Relaxed structures from a DFT study of the reaction SiH4* → SiH3* + H* on Mo(110) precovered with 5.3 Cl per nm²

They can include metastable forms and reference structures, such as a clean host or a free molecule. Learned potentials proposed many of the starting structures, and made any amorphous part.

A slab (Cl6Mo64), relaxed in rev-vdW-DF2 with the first 32 atoms held:
70
Lattice="10.9074 0 0 -3.6358 10.2836 0 0 0 22.5" pbc="T T F"
Mo 0 0 6
Mo 2.727 0 6
Mo 5.454 0 6
Mo 8.181 0 6
Mo -0.909 2.571 6
Mo 1.818 2.571 6
Mo 4.545 2.571 6
Mo 7.272 2.571 6
Mo -1.818 5.142 6
Mo 0.909 5.142 6
Mo 3.636 5.142 6
Mo 6.363 5.142 6
Mo -2.727 7.713 6
Mo 0 7.713 6
Mo 2.727 7.713 6
Mo 5.454 7.713 6
Mo 0.909 1.285 8.226
Mo 3.636 1.285 8.226
Mo 6.363 1.285 8.226
Mo 9.089 1.285 8.226
Mo 0 3.856 8.226
Mo 2.727 3.856 8.226
Mo 5.454 3.856 8.226
Mo 8.181 3.856 8.226
Mo -0.909 6.427 8.226
Mo 1.818 6.427 8.226
Mo 4.545 6.427 8.226
Mo 7.272 6.427 8.226
Mo -1.818 8.998 8.226
Mo 0.909 8.998 8.226
Mo 3.636 8.998 8.226
Mo 6.363 8.998 8.226
Mo 2.708 0 10.447
Mo 0.907 5.144 10.415
Mo -2.727 7.732 10.417
Mo 7.237 10.28 10.449
Mo 5.44 0.003 10.475
Mo 1.824 2.571 10.469
Mo 4.528 2.575 10.497
Mo 7.272 2.585 10.496
Mo 9.987 2.58 10.451
Mo 3.635 5.15 10.46
Mo 6.372 5.147 10.462
Mo 9.084 5.144 10.48
Mo 0.004 7.708 10.46
Mo 2.722 7.708 10.477
Mo 5.44 7.724 10.49
Mo 4.546 10.277 10.453
Mo 6.41 1.222 12.577
Mo 0.958 1.271 12.556
Mo -0.056 3.906 12.605
Mo 2.621 3.868 12.611
Mo 1.773 6.435 12.631
Mo 4.544 6.368 12.602
Mo -0.875 6.472 12.569
Mo 7.239 6.475 12.62
Mo 6.466 8.934 12.616
Mo -1.82 9.01 12.596
Mo 0.838 9.053 12.597
Mo 9.094 1.315 12.684
Mo 5.374 3.912 12.695
Mo 8.188 3.862 12.675
Mo 3.547 9.069 12.711
Mo 3.657 1.271 12.767
Cl 5.306 2.064 14.58
Cl 2.14 2.251 14.572
Cl 9.567 3 14.607
Cl 6.914 4.974 14.579
Cl 3.227 7.18 14.554
Cl 5.26 9.833 14.554
